Relaxed structures: amorphous SiO2/HfO2 with an oxide layer of 75% Ba and 25% In

Each slab has the added oxide between SiO2 below and HfO2 above. Learned potentials melted, quenched and relaxed it. DFT then relaxed only its middle, for up to 12 steps.

A slab (Ba6Hf24In2O105Si24), relaxed in r2SCAN:
161
Lattice="10.5 0 0 0 10.5 0 0 0 29" pbc="T T F"
O 3.003 5.303 5.021
O 2.218 7.992 5.054
O 0.328 6.162 5.254
O 0.389 10.054 5.291
O 3.007 0.001 5.584
O 3.948 2.685 5.574
Si 1.937 6.441 5.559
O 8.006 0.011 5.712
O 5.602 4.932 5.801
O 9.13 8.247 5.78
Si 1.809 9.397 5.816
Si 4.059 4.326 5.867
O 8.254 5.712 6.019
Si 9.542 6.713 6.132
Si 9.46 9.825 6.075
Si 3.913 1.186 6.293
O 5.473 0.71 6.449
Si 6.841 5.403 6.798
Si 6.946 0.243 6.955
O 2.064 6.485 7.184
O 3.537 4.511 7.347
O 1.465 8.93 7.379
O 6.519 6.773 7.621
O 9.767 10.467 7.565
O 3.166 1.264 7.739
O 10.076 6.903 7.658
O 6.835 9.361 7.825
O 7.665 1.368 7.906
O 7.048 4.171 7.853
Si 1.074 7.456 8.019
O 1.886 3.358 8.541
Si 9.141 1.09 8.581
Si 6.793 7.977 8.68
O 10.055 2.446 8.817
Si 3.321 4.038 8.854
O 4.719 3.161 9.093
Si 3.042 0.559 9.218
Si 6.105 4.015 9.209
O 8.256 7.945 9.432
O 5.391 5.452 9.545
O 2.61 9.525 9.493
Si 0.954 2.63 9.591
O 1.374 7.337 9.585
O 4.487 0.625 9.934
O 5.707 7.939 9.854
O 1.754 1.256 9.959
O 8.724 0.726 10.118
O 2.94 4.865 10.205
Si 1.532 8.733 10.398
O 7.032 3.657 10.478
O 10.488 9.252 10.475
Si 5.45 6.576 10.684
Si 9.081 8.431 10.747
O 0.939 3.383 11.022
Si 4.866 0.381 11.51
Si 8.023 0.496 11.583
Si 2.061 4.524 11.563
O 4.163 6.874 11.62
O 6.43 0.856 11.682
O 6.659 6.045 11.668
O 9.435 7.19 11.667
O 8.087 9.347 11.659
Si 7.392 4.51 11.834
O 9.001 4.689 11.862
O 2.168 8.659 11.887
O 4.841 9.296 11.937
O 1.039 5.72 11.989
Si 3.689 8.265 12.408
O 3.848 1.104 12.479
Si 9.994 5.874 12.453
O 8.827 1.166 12.8
O 2.943 4.002 12.758
Ba 1.316 1.598 13.054
O 6.818 3.929 13.185
O 9.696 6.083 14
Ba 7.69 7.677 14.023
O 3.637 7.99 13.958
Ba 4.73 5.593 14.054
O 9.544 9.11 14.266
Ba 5.145 2.107 14.375
O 0.68 3.468 14.565
In 8.773 0.303 14.887
Ba 8.683 3.836 15.041
Ba 1.306 8.727 15.165
O 6.991 0.988 15.594
O 10.479 1.019 15.688
O 3.013 1.714 15.678
O 6.766 5.899 15.675
Hf 1.956 3.443 15.952
O 3.357 4.86 15.987
O 1.112 4.751 17.381
O 1.431 7.4 17.446
O 1.629 10.175 17.412
O 5.012 10.18 17.381
O 8.571 10.198 17.394
O 5.099 2.242 17.464
O 8.561 2.242 17.527
O 8.687 4.933 17.5
O 5.079 7.251 17.524
O 8.655 7.468 17.471
O 1.524 2.257 17.644
In 3.235 6.185 17.638
Hf 6.954 6.244 17.576
Hf 3.338 0.89 17.703
Hf 6.786 0.869 17.673
Hf 10.305 0.893 17.723
Hf 10.257 6.139 18.01
O 6.54 4.644 18.761
O 3.331 4.553 18.938
Hf 8.496 3.532 19.033
Hf 5.048 8.742 18.973
Hf 1.6 8.816 19.028
Hf 8.544 8.845 19.011
Hf 4.999 3.387 19.093
Hf 1.45 3.592 19.141
O 3.333 9.907 19.223
O 6.783 9.928 19.164
O 10.331 9.93 19.201
O 6.864 7.425 19.445
O 3.311 2.07 19.483
O 6.811 2.164 19.487
O 10.263 2.196 19.472
O 10.251 4.748 19.497
O 3.248 7.409 19.472
O 10.306 7.442 19.532
O 1.542 3.304 21.169
O 5.039 3.305 21.166
O 8.54 3.306 21.166
O 1.543 8.552 21.153
O 5.046 8.555 21.152
O 8.549 8.552 21.15
O 5.044 6.026 21.345
O 1.544 0.777 21.357
O 5.043 0.779 21.36
O 8.546 0.779 21.354
O 1.546 6.022 21.352
O 8.544 6.025 21.35
Hf 6.795 1.894 21.65
Hf 10.294 1.893 21.648
Hf 3.295 7.141 21.631
Hf 6.795 7.143 21.631
Hf 10.296 7.14 21.633
Hf 3.293 1.894 21.653
Hf 5.044 4.561 22.746
Hf 8.543 4.559 22.748
Hf 1.544 9.801 22.741
Hf 5.045 9.803 22.742
Hf 8.546 9.801 22.738
Hf 1.545 4.557 22.751
O 3.295 3.262 23.126
O 6.792 3.264 23.122
O 10.29 3.259 23.123
O 3.298 8.509 23.104
O 6.797 8.51 23.104
O 10.294 8.504 23.108
O 3.291 0.45 23.175
O 10.294 0.446 23.17
O 6.797 0.45 23.171
O 3.296 5.707 23.167
O 6.791 5.708 23.165
O 10.294 5.702 23.166

A slab (Ba6Hf24In2O105Si24), relaxed in r2SCAN:
161
Lattice="10.5 0 0 0 10.5 0 0 0 29" pbc="T T F"
O 7.656 1.917 5.148
O 2.867 2.865 5.113
O 5.545 3.432 5.079
O 0.218 3.483 5.075
O 0.972 0.906 5.211
O 0.403 8.743 5.268
O 8.999 10.304 5.268
O 10.279 6.094 5.385
O 8.203 4.44 5.484
Si 1.363 2.436 5.601
Si 7.058 3.302 5.696
Si 9.795 4.607 5.835
O 2.228 7.192 5.798
Si 0.024 10.211 5.789
Si 7.805 0.562 6.013
Si 4.264 2.882 5.959
Si 0.621 7.326 6.008
O 6.435 10.212 6.009
O 4.045 9.175 6.258
O 4.459 1.349 6.488
Si 3.308 7.849 6.806
Si 5.028 10.358 6.791
O 4.31 6.599 7.096
O 1.403 2.57 7.223
O 4.238 3.925 7.216
O 6.815 3.069 7.267
O 10.083 4.404 7.447
O 0.079 10.281 7.427
O 8.265 0.832 7.558
O 2.075 5.135 7.628
O 0.199 7.421 7.593
Si 3.682 5.298 7.85
Si 1.043 3.939 8.023
O 2.537 8.238 8.195
O 5.268 10.115 8.37
Si 9.358 0.05 8.479
Si 6.816 3.304 8.899
Si 1.149 7.759 8.859
O 8.71 9.113 8.875
O 6.779 4.919 9.179
O 3.981 5.597 9.409
O 8.211 2.823 9.53
O 5.554 2.635 9.72
O 9.75 0.826 9.808
O 1.311 6.448 9.821
Si 5.277 9.65 9.907
O 4.321 8.345 10.012
O 0.739 8.887 9.971
O 8.167 6.927 10.182
O 2.958 2.233 10.267
Si 8.172 8.53 10.262
In 1.182 3.249 10.407
Si 4.323 6.806 10.428
O 6.712 9.172 10.536
Si 7.162 5.695 10.558
Si 8.853 1.902 10.723
Si 4.438 1.953 10.713
O 4.75 0.342 10.837
O 5.768 6.477 11.043
Si 1.638 6.253 11.406
O 10.053 2.644 11.531
Si 0.304 8.823 11.537
O 9.162 8.933 11.541
O 3.231 6.625 11.639
O 7.742 1.283 11.656
O 7.587 4.841 11.81
O 1.356 4.782 11.918
O 0.704 7.357 12.176
O 4.527 2.464 12.313
O 1.055 9.913 12.444
Ba 5.069 5.068 13.135
Ba 9.542 4.337 13.357
Ba 7.535 10.262 13.486
O 2.533 1.136 13.744
Si 4.002 1.877 13.774
Si 1.689 10.221 13.929
O 5.162 0.881 14.327
O 2.73 9.122 14.528
O 3.969 3.204 14.728
O 8.923 1.756 14.758
O 6.737 5.489 14.9
O 5.894 8.408 14.865
O 0.426 10.154 14.952
O 4.121 5.96 15.535
In 4.503 9.73 15.458
O 1.377 4.538 15.676
Ba 6.931 3.043 15.821
O 8.952 4.505 15.903
Hf 6.01 6.846 16.076
Hf 9.682 0.736 16.2
Hf 3.221 4.329 16.321
Ba 1.343 7.744 16.496
O 7.859 10.344 16.569
O 0.919 1.826 16.757
Hf 10.44 3.893 16.897
O 4.074 0.177 17.213
O 5.257 5.126 17.286
O 7.573 7.317 17.353
O 9.03 2.337 17.514
O 3.52 2.836 17.612
O 4.751 7.744 17.664
O 9.945 9.449 17.834
O 2.571 5.787 17.876
O 10.14 5.735 18.012
Hf 2.409 1.195 18.056
Hf 7.867 9.271 18.249
O 2.139 9.543 18.294
O 6.278 5.084 18.779
Hf 8.312 5.981 18.793
O 0.656 3.67 18.913
O 6.15 9.923 18.925
Hf 4.336 6.031 19.034
Hf 4.248 9.354 18.957
Ba 5.739 2.144 19.188
Hf 9.756 2.226 19.396
O 0.848 0.965 19.451
Hf 1.289 5.552 19.481
Hf 0.504 9.389 19.513
O 0.851 7.47 19.569
O 8.598 0.552 19.723
O 3.578 0.707 19.746
O 8.407 7.695 19.747
O 8.561 4.098 19.755
O 3.187 4.568 19.869
O 3.541 7.647 19.876
O 4.664 2.413 21.42
O 9.915 2.414 21.422
O 4.666 5.915 21.422
O 9.916 5.915 21.423
O 4.666 9.413 21.422
O 9.916 9.413 21.421
O 2.137 2.412 21.616
O 7.388 2.411 21.615
O 2.137 5.91 21.617
O 7.388 5.91 21.617
O 2.138 9.409 21.617
O 7.387 9.411 21.617
Hf 3.251 0.661 21.904
Hf 8.501 0.661 21.904
Hf 3.251 4.16 21.905
Hf 8.503 4.16 21.905
Hf 3.252 7.66 21.906
Hf 8.502 7.662 21.905
Hf 0.665 2.409 23.005
Hf 5.915 2.409 23.005
Hf 0.665 5.909 23.008
Hf 5.916 5.909 23.007
Hf 0.666 9.408 23.007
Hf 5.915 9.409 23.006
O 1.811 0.659 23.428
O 4.619 0.664 23.378
O 7.061 0.659 23.428
O 9.87 0.663 23.379
O 1.811 4.159 23.431
O 4.62 4.163 23.377
O 7.061 4.159 23.43
O 9.869 4.163 23.379
O 1.81 7.657 23.43
O 4.619 7.663 23.381
O 7.06 7.659 23.429
O 9.869 7.664 23.381

A slab (Ba6Hf24In2O105Si24), relaxed in r2SCAN:
161
Lattice="10.5 0 0 0 10.5 0 0 0 30" pbc="T T F"
O 1.528 5.65 5.472
O 10.086 7.745 5.572
O 4.692 8.739 5.613
O 2.846 0.21 5.721
O 0.362 1.265 5.747
O 2.357 2.89 5.673
O 7.409 8.107 5.66
O 3.949 4.829 6.097
O 2.122 8.178 6.092
O 8.904 10.155 6.141
Si 1.901 1.433 6.235
Si 2.369 4.428 6.227
Si 0.961 7.053 6.154
Si 8.849 8.543 6.293
Si 3.306 9.261 6.319
O 8.444 2.309 6.373
O 6.804 4.389 6.386
Si 5.981 8.136 6.423
Si 9.491 1.085 6.593
Si 5.364 5.053 6.867
O 5.612 6.641 6.907
Si 8.04 3.655 7.196
O 9.398 4.539 7.448
O 1.598 4.3 7.683
O 0.579 6.617 7.671
O 6.166 9.104 7.731
O 1.927 1.31 7.868
O 8.875 8.168 7.867
O 3.611 9.394 7.919
O 9.86 1.13 8.18
Si 0.256 5.11 8.186
O 5.057 4.369 8.298
O 7.438 3.297 8.673
Si 4.966 9.235 8.81
Si 0.757 1.27 8.985
O 0.429 9.932 9.307
Si 6.165 3.94 9.417
Si 9.739 8.76 9.355
O 5.225 0.096 9.69
O 0.22 4.732 9.701
O 4.808 7.934 9.71
O 6.539 5.348 10.103
O 10.373 7.442 10.101
O 5.511 2.778 10.309
O 0.913 1.909 10.422
Ba 2.697 4.424 10.421
O 2.441 7.086 10.413
O 8.588 9.142 10.479
Si 4.969 1.286 10.768
O 3.37 1.578 10.82
Si 3.87 7.606 10.975
Si 0.977 7.126 11.255
Si 6.251 6.098 11.558
O 6.751 7.648 11.586
Si 2.007 1.646 11.715
Ba 9.398 3.95 11.734
O 4.59 6.291 11.659
Si 7.979 8.693 11.94
O 3.641 8.896 11.899
O 0.968 5.752 12.052
O 5.546 0.993 12.216
O 1.088 8.39 12.26
O 1.825 0.296 12.515
O 1.838 2.992 12.507
O 6.863 5.025 12.526
O 7.658 10.099 12.712
Si 2.319 9.274 12.829
O 8.834 7.769 12.983
Si 6.811 0.961 13.29
O 7.591 2.397 13.255
O 9.252 5.179 13.919
Si 8.724 6.678 14.255
O 2.711 9.024 14.327
Hf 7.142 4.277 14.503
Ba 1.79 4.719 14.523
O 6.402 0.616 14.785
O 7.209 6.395 14.794
O 5.337 4.29 15.066
O 9.56 7.372 15.442
Ba 8.5 9.929 15.811
O 0.76 0.413 15.951
O 1.726 6.791 15.994
In 1.622 8.96 16.083
Ba 4.957 7.035 16.218
O 7.873 3.474 16.263
O 0.172 4.384 16.532
Ba 5.469 2.211 16.722
Hf 0.041 6.43 17.028
O 2.944 3.304 17.133
In 1.499 1.818 17.175
O 6.729 8.682 17.185
O 3.268 8.976 17.295
O 10.475 8.56 17.563
Hf 9.245 3.539 17.727
O 9.105 1.472 18.18
O 8.985 5.544 18.154
O 4.293 5.668 18.569
O 4.465 0.775 18.659
O 1.301 5.993 18.672
O 1.482 0.295 18.82
Hf 2.669 4.467 18.813
Si 6.926 8.679 18.777
O 0.834 3.019 18.874
Hf 10.036 9.873 19.031
Hf 3.458 9.636 19.081
O 7.946 9.953 19.135
O 6.31 2.579 19.311
O 7.694 7.415 19.388
O 5.37 8.546 19.442
O 8.591 3.58 19.763
Hf 8.012 1.627 20.049
O 3.115 2.979 20.142
Hf 8.263 5.641 20.081
O 2.977 8.05 20.24
Hf 4.848 1.776 20.333
Hf 4.651 6.687 20.285
O 0.062 8.578 20.323
Hf 1.429 1.709 20.381
Hf 1.208 7.002 20.444
O 10.019 0.808 20.678
O 3.022 0.452 20.848
O 2.925 5.59 20.807
O 6.321 5.591 20.816
O 6.427 0.609 20.913
O 10.081 5.758 20.877
O 1.225 1.671 22.482
O 4.726 1.67 22.484
O 8.228 1.673 22.483
O 1.228 6.92 22.481
O 4.727 6.92 22.479
O 8.226 6.922 22.481
O 1.23 4.394 22.678
O 4.729 4.394 22.678
O 8.228 4.395 22.677
O 1.233 9.645 22.679
O 4.729 9.644 22.679
O 8.229 9.646 22.678
Hf 2.981 0.259 22.969
Hf 6.479 0.259 22.968
Hf 9.98 0.259 22.966
Hf 2.979 5.508 22.965
Hf 6.479 5.509 22.965
Hf 9.979 5.509 22.964
Hf 1.229 2.922 24.067
Hf 4.729 2.923 24.068
Hf 8.229 2.923 24.066
Hf 1.23 8.172 24.066
Hf 4.729 8.171 24.066
Hf 8.228 8.173 24.065
O 2.977 1.631 24.438
O 6.479 1.63 24.438
O 9.979 1.627 24.439
O 2.981 6.88 24.435
O 6.477 6.879 24.436
O 9.978 6.877 24.436
O 2.979 4.072 24.495
O 6.479 4.071 24.492
O 9.979 4.068 24.489
O 2.979 9.321 24.497
O 6.479 9.32 24.494
O 9.979 9.317 24.489

A slab (Ba6Hf24In2O105Si24), relaxed in r2SCAN:
161
Lattice="10.5 0 0 0 10.5 0 0 0 30" pbc="T T F"
O 2.196 9.582 5.472
O 3.457 1.497 5.611
O 4.907 9.695 5.63
O 2.229 6.995 5.757
O 3.56 4.339 5.854
O 10.252 8.343 5.987
Si 3.481 10.419 6.042
Si 1.383 8.343 6.19
O 7.583 8.795 6.242
Si 3.714 2.834 6.541
Si 2.72 5.62 6.52
Si 6.082 9.27 6.707
O 9.355 0.16 6.827
O 10.402 2.577 6.751
O 1.267 4.969 6.841
Si 9.071 9.065 6.898
O 5.261 2.635 7.061
O 6.335 0.138 7.522
Si 0.986 3.529 7.515
Si 9.438 1.567 7.607
O 2.467 2.821 7.638
O 5.471 8.047 7.57
O 3.37 10.364 7.682
O 7.912 2.169 7.76
O 3.667 6.087 7.767
O 1.453 8.596 7.796
Si 6.341 1.71 7.877
O 9.073 8.654 8.486
Si 4.519 7.212 8.579
Si 2.511 9.425 8.7
O 0.241 3.894 8.889
O 10.253 1.353 9.001
O 9.43 6.233 9.227
O 3.45 8.221 9.29
O 5.861 2.025 9.373
O 5.351 6.29 9.58
O 1.765 10.335 9.805
Si 10.035 4.89 9.94
Si 9.576 7.844 9.869
Si 0.254 0.369 10.197
O 0.659 7.557 10.606
O 9.836 9.607 10.611
Si 5.534 2.492 10.841
O 8.926 4.106 10.823
Si 4.768 5.646 10.94
O 4.863 3.999 10.971
O 0.743 5.089 11.092
O 8.344 7.603 11.057
O 3.221 6.107 11.217
O 6.237 9.157 11.325
O 4.796 1.113 11.467
O 0.353 1.375 11.544
Si 1.567 6.445 11.479
O 6.896 2.545 11.704
O 5.843 6.453 11.949
Si 6.964 7.768 11.91
Si 5.47 10.298 12.186
In 9.518 3.736 12.691
O 2.515 2.459 12.781
Si 1.323 1.397 12.861
O 4.298 9.397 12.907
O 1.816 10.316 12.924
O 1.479 6.851 13.02
Ba 10.01 8.639 13.131
O 6.46 0.495 13.325
Si 6.823 2.134 13.267
O 7.267 7.956 13.473
Si 3.039 9.808 13.848
O 8.265 2.438 13.874
O 5.664 2.981 13.998
O 0.53 1.66 14.257
O 9.896 4.857 14.265
In 3.729 2.498 14.414
Ba 4.848 6.959 14.363
O 3.561 0.471 14.864
O 2.567 8.649 14.867
Ba 1.088 6.096 15.553
O 9.897 9.814 15.614
O 3.328 3.992 15.786
Ba 8.031 4.29 15.937
Ba 7.301 10.201 15.973
Hf 0.183 0.938 16.129
O 5.04 8.889 16.069
O 5.559 5.326 16.339
Hf 3.302 9.574 16.674
O 9.129 1.971 16.754
O 5.432 2.596 16.806
Si 4.66 4.052 16.753
O 9.322 6.459 16.938
O 2.131 0.903 17.014
O 2.557 7.825 17.558
Ba 5.383 7.367 18.215
O 4.228 4.174 18.337
O 7.292 0.849 18.449
O 0.163 0.793 18.495
O 7.713 8.616 18.451
O 4.146 9.668 18.468
O 0.316 3.359 18.588
O 7.434 3.501 18.626
Hf 9.352 7.39 18.602
O 0.479 8.63 18.623
Hf 1.902 1.946 18.845
Hf 9.007 2.011 18.835
Hf 5.758 2.187 18.857
O 3.846 1.668 19.12
Si 1.943 7.543 19.097
O 0.797 6.31 19.174
O 3.183 6.5 19.636
O 8.934 5.805 19.838
Hf 0.263 4.618 20.124
Hf 7.352 9.842 20.088
Hf 0.252 9.947 20.146
Hf 4.019 4.858 20.207
O 5.801 5.846 20.182
Hf 7.354 4.679 20.26
Hf 4.028 10.348 20.268
O 9.022 0.616 20.351
O 1.956 0.655 20.36
O 5.806 0.757 20.402
O 2.141 3.647 20.463
O 2.068 8.555 20.476
O 5.638 3.349 20.615
O 9.152 3.334 20.627
O 9.168 8.57 20.634
O 5.626 8.754 20.622
O 0.39 4.504 22.282
O 3.889 4.503 22.283
O 7.392 4.505 22.282
O 0.39 9.752 22.264
O 3.887 9.751 22.263
O 7.389 9.752 22.266
O 0.392 1.981 22.473
O 3.894 1.978 22.472
O 7.393 1.98 22.474
O 0.39 7.226 22.465
O 3.892 7.226 22.466
O 7.391 7.226 22.465
Hf 2.141 8.343 22.748
Hf 5.642 8.343 22.748
Hf 9.142 8.342 22.748
Hf 2.143 3.095 22.768
Hf 5.643 3.095 22.769
Hf 9.142 3.096 22.768
Hf 0.392 0.506 23.851
Hf 3.892 0.504 23.851
Hf 7.393 0.506 23.853
Hf 0.391 5.762 23.861
Hf 3.891 5.763 23.862
Hf 7.391 5.762 23.863
O 2.139 4.47 24.237
O 5.641 4.471 24.237
O 9.14 4.47 24.237
O 2.143 9.717 24.217
O 5.64 9.717 24.215
O 9.144 9.715 24.216
O 2.143 1.656 24.288
O 5.644 1.655 24.291
O 9.142 1.655 24.29
O 2.14 6.912 24.282
O 5.641 6.913 24.284
O 9.141 6.912 24.283

A slab (Ba6Hf24In2O105Si24), relaxed in r2SCAN:
161
Lattice="10.5 0 0 0 10.5 0 0 0 30" pbc="T T F"
O 2.8 1.732 5.416
O 3.78 4.45 5.51
O 2.109 9.531 5.649
O 5.702 6.305 5.764
O 2.849 6.98 5.841
Si 3.501 2.99 6.199
Si 4.111 5.93 6.16
O 8.087 7.658 6.235
Si 2.239 0.499 6.347
O 0.204 7.961 6.547
Si 1.842 8.138 6.49
O 8.111 5.045 6.637
Si 7.133 6.383 6.637
O 4.866 2.257 6.689
O 0.777 1.049 6.774
O 9.102 10.183 6.752
Si 9.228 8.556 7.004
O 8.94 2.442 7.062
Si 9.775 1.052 7.361
O 2.535 3.349 7.463
O 3.264 0.193 7.628
Si 8.142 3.76 7.662
O 4.159 5.885 7.784
O 6.579 3.515 7.94
O 2.259 8.384 8.059
Si 5.511 2.351 8.163
O 6.653 6.576 8.179
O 4.837 8.443 8.193
Si 3.508 9.333 8.522
Si 5.133 6.892 8.627
O 8.918 8.432 8.595
O 6.283 1.079 8.809
O 9.939 0.973 8.981
Si 2.794 3.078 9.032
O 4.367 2.756 9.232
O 8.663 4.085 9.173
O 1.971 1.735 9.426
O 2.427 4.284 10.019
Si 0.481 1.634 10.051
O 3.528 9.742 10.062
O 5.02 6.652 10.191
Si 8.535 8.561 10.181
Si 6.832 0.819 10.3
O 7.734 9.987 10.392
O 0.165 3.162 10.495
Si 8.106 3.79 10.73
O 7.547 7.363 10.737
O 7.561 2.187 10.784
O 6.732 4.773 10.835
Si 6.347 6.329 11.072
O 9.846 8.473 11.12
O 5.498 0.682 11.235
Si 1.383 3.972 11.281
O 0.485 0.765 11.395
Si 4.197 10.209 11.457
O 0.955 5.401 11.87
O 8.801 3.996 12.133
O 4.789 8.921 12.199
O 3.118 0.599 12.253
O 2.099 3.091 12.378
Ba 4.604 3.164 12.404
O 3.011 6.969 12.388
O 5.733 6.509 12.583
Si 1.52 0.5 12.657
Si 10.337 8.656 12.691
O 1.309 9.378 12.764
Si 4.428 7.536 12.953
Si 1.676 6.261 13.059
O 0.354 7.229 13.371
O 9.209 9.348 13.572
Ba 8.88 1.475 13.732
O 0.966 1.127 13.998
Ba 8.557 5.68 14.13
O 5.183 1.621 14.315
O 2.174 5.503 14.369
O 4.437 7.743 14.52
O 7.132 3.435 14.893
O 4.467 3.934 15.277
Si 5.658 2.76 15.359
Ba 1.915 2.998 15.607
In 4.016 6.006 15.647
Ba 1.113 9.088 15.9
O 9.133 7.432 16.062
Ba 6.933 8.813 16.053
O 9.389 4.692 16.342
O 9.098 1.313 16.421
O 5.852 6.464 16.513
O 6.103 2.158 16.847
In 8.101 3.153 16.821
O 2.703 7.04 16.832
O 1.878 0.864 16.92
Hf 9.177 6.294 17.609
O 1.208 4.435 18.135
O 7.463 4.822 18.223
O 0.127 9.655 18.244
O 7.617 7.455 18.317
O 7.366 10.194 18.281
Hf 9.341 0.692 18.362
O 3.99 2.34 18.406
O 4.104 5.212 18.441
Hf 2.191 6.17 18.518
Hf 5.932 6.199 18.464
O 0.311 6.996 18.503
O 4.145 10.315 18.456
Hf 5.762 1.172 18.72
Hf 2.383 1.098 18.756
O 7.935 2.215 18.858
O 0.278 1.921 19.043
O 5.533 7.823 19.628
O 2.404 7.806 19.76
Hf 0.705 3.687 19.917
Hf 4.023 3.739 19.922
Hf 0.365 8.634 19.946
Hf 7.537 8.877 19.917
Hf 7.48 3.794 20.019
Hf 3.992 9.057 20.003
O 5.76 2.578 20.156
O 2.385 2.574 20.278
O 9.347 4.589 20.309
O 9.167 10.312 20.332
O 2.291 5.101 20.424
O 5.885 5.109 20.366
O 9.162 7.769 20.366
O 2.227 10.271 20.366
O 5.821 10.312 20.433
O 0.537 3.89 22.068
O 4.038 3.889 22.064
O 7.538 3.888 22.067
O 0.537 9.139 22.064
O 4.038 9.137 22.065
O 7.537 9.138 22.066
O 0.538 1.166 22.262
O 4.038 1.165 22.261
O 7.539 1.166 22.263
O 0.539 6.417 22.259
O 4.038 6.416 22.263
O 7.54 6.415 22.262
Hf 2.287 0.053 22.547
Hf 5.788 0.052 22.549
Hf 9.287 0.054 22.549
Hf 9.289 5.303 22.55
Hf 2.288 5.303 22.55
Hf 5.788 5.303 22.55
Hf 4.038 2.639 23.648
Hf 0.539 7.888 23.648
Hf 4.039 7.889 23.65
Hf 7.54 7.888 23.649
Hf 0.539 2.639 23.65
Hf 7.538 2.64 23.65
O 2.291 3.933 24.022
O 5.784 3.934 24.023
O 9.285 3.935 24.024
O 2.286 9.184 24.02
O 5.788 9.183 24.023
O 9.287 9.183 24.022
O 2.287 1.492 24.073
O 5.788 1.493 24.074
O 9.289 1.494 24.075
O 2.287 6.743 24.075
O 5.789 6.743 24.074
O 9.291 6.742 24.075

A slab (Ba6Hf24In2O105Si24), relaxed in r2SCAN:
161
Lattice="10.5 0 0 0 10.5 0 0 0 30" pbc="T T F"
O 2.996 5.014 5.244
O 5.366 3.873 5.644
O 5.246 6.572 5.584
Si 4.455 5.193 5.947
O 0.257 4.085 6.208
O 7.318 8.254 6.179
Si 1.819 4.564 6.311
O 7.016 1.911 6.383
O 10.146 8.079 6.533
Si 5.887 7.631 6.669
O 3.101 0.407 6.765
O 2.465 3.141 6.832
Si 5.922 2.995 6.904
O 4.772 8.794 6.922
O 1.563 6.036 6.975
Si 8.675 8.676 7.017
O 8.685 10.321 7.066
Si 8.118 1.306 7.417
Si 0.922 7.451 7.414
O 2.119 8.527 7.351
Si 3.167 1.871 7.513
O 9.255 2.443 7.528
Si 3.418 9.474 7.498
O 4.248 5.209 7.604
O 4.739 2.2 7.661
Si 10.026 3.853 7.661
O 6.521 4.073 7.996
O 6.17 6.789 8.042
O 9.201 5.213 8.062
O 8.483 7.932 8.442
Si 5.619 5.339 8.515
O 7.323 1.287 8.832
O 0.644 3.569 8.815
O 0.328 7.123 8.907
O 2.486 1.594 8.968
Si 9.276 6.598 8.961
O 3.622 9.763 9.1
Si 3.405 0.646 9.944
O 5.156 5.3 10.069
O 4.84 1.337 10.241
O 9.094 2.801 10.248
Si 8.012 1.565 10.275
Si 0.203 3.182 10.341
O 8.834 6.476 10.525
O 8.785 0.322 10.946
O 2.785 5.509 10.928
O 0.176 4.649 11.09
O 2.718 0.274 11.342
O 0.951 2.203 11.309
O 6.925 1.974 11.35
Si 4.295 4.713 11.419
Si 5.275 2.271 11.54
O 3.634 3.121 11.47
Si 1.365 5.579 11.667
O 0.65 7.074 11.776
Si 9.502 7.186 11.841
O 5.708 3.859 11.983
O 8.983 8.654 12.095
Si 8.704 10.198 12.446
Ba 8.271 3.853 12.735
O 4.946 1.223 12.822
Hf 2.371 1.807 12.77
Ba 3.186 8.785 12.779
O 4.153 5.51 12.97
O 8.953 6.373 13.123
O 1.562 5.114 13.225
O 7.3 10.478 13.207
O 9.928 0.163 13.395
Si 2.997 4.829 13.926
O 2.558 0.281 14.024
Si 5.902 0.474 13.962
O 0.868 2.332 14.053
O 3.287 3.26 14.178
O 5.266 9.496 14.436
Si 10.145 1.384 14.508
O 8.802 2.244 14.585
Si 8.7 6.485 14.769
O 7.777 5.229 15.039
O 6.006 1.489 15.18
O 8.104 7.937 15.255
O 3.017 5.572 15.371
O 10.198 6.492 15.408
Ba 5.553 4.375 15.628
O 10.493 0.687 15.943
In 6.24 8.511 15.988
Ba 2.527 1.578 16.184
In 1.193 5.453 16.337
Ba 10.125 8.841 16.705
Ba 7.928 1.644 16.863
O 0.973 3.619 17.177
O 5.777 6.9 17.199
O 6.47 9.886 17.522
O 6.204 3.288 17.758
O 1.198 6.885 17.821
O 9.626 1.781 19.009
Hf 0.512 3.246 19.045
O 9.579 4.949 19.147
Hf 5.501 6.756 19.126
O 9.657 8.198 19.148
O 4.299 8.511 19.15
O 4.271 5.042 19.172
O 4.901 1.388 19.413
O 2.134 2.187 19.444
Hf 5.788 9.988 19.355
Hf 5.673 3.442 19.542
Hf 0.364 6.558 19.538
O 6.747 5.311 19.916
O 6.779 8.12 19.963
O 1.431 4.75 20.056
O 7.519 0.002 20.212
O 7.335 2.944 20.622
O 2.144 10.226 20.636
Hf 3.333 1.328 20.741
O 1.924 7.041 20.749
Hf 8.581 8.647 20.72
Hf 8.796 1.454 20.763
Hf 8.455 4.769 20.784
Hf 3.167 5.172 20.846
Hf 3.177 8.601 20.846
O 4.213 3.315 21.239
O 4.474 6.748 21.248
O 9.853 3.233 21.276
O 9.433 6.668 21.251
O 4.651 10.134 21.303
O 9.764 10.221 21.335
O 3.288 1.488 22.938
O 8.539 1.488 22.927
O 3.289 4.967 22.936
O 8.54 4.965 22.928
O 3.302 8.476 22.933
O 8.553 8.477 22.924
O 0.569 1.479 23.134
O 5.817 1.478 23.133
O 0.57 4.972 23.134
O 5.818 4.972 23.133
O 0.58 8.475 23.124
O 5.828 8.476 23.121
Hf 4.701 3.226 23.424
Hf 9.953 3.224 23.417
Hf 4.713 6.725 23.415
Hf 9.966 6.723 23.41
Hf 4.713 10.226 23.417
Hf 9.965 10.225 23.409
Hf 2.043 1.476 24.525
Hf 7.296 1.477 24.516
Hf 2.045 4.971 24.524
Hf 7.296 4.972 24.517
Hf 2.051 8.474 24.517
Hf 7.303 8.475 24.509
O 0.895 3.224 24.947
O 3.339 3.227 24.905
O 6.148 3.226 24.945
O 8.59 3.226 24.896
O 0.906 6.728 24.941
O 3.347 6.724 24.888
O 6.158 6.729 24.937
O 8.598 6.724 24.879
O 0.905 10.222 24.94
O 3.347 10.227 24.889
O 6.159 10.223 24.939
O 8.598 10.228 24.878
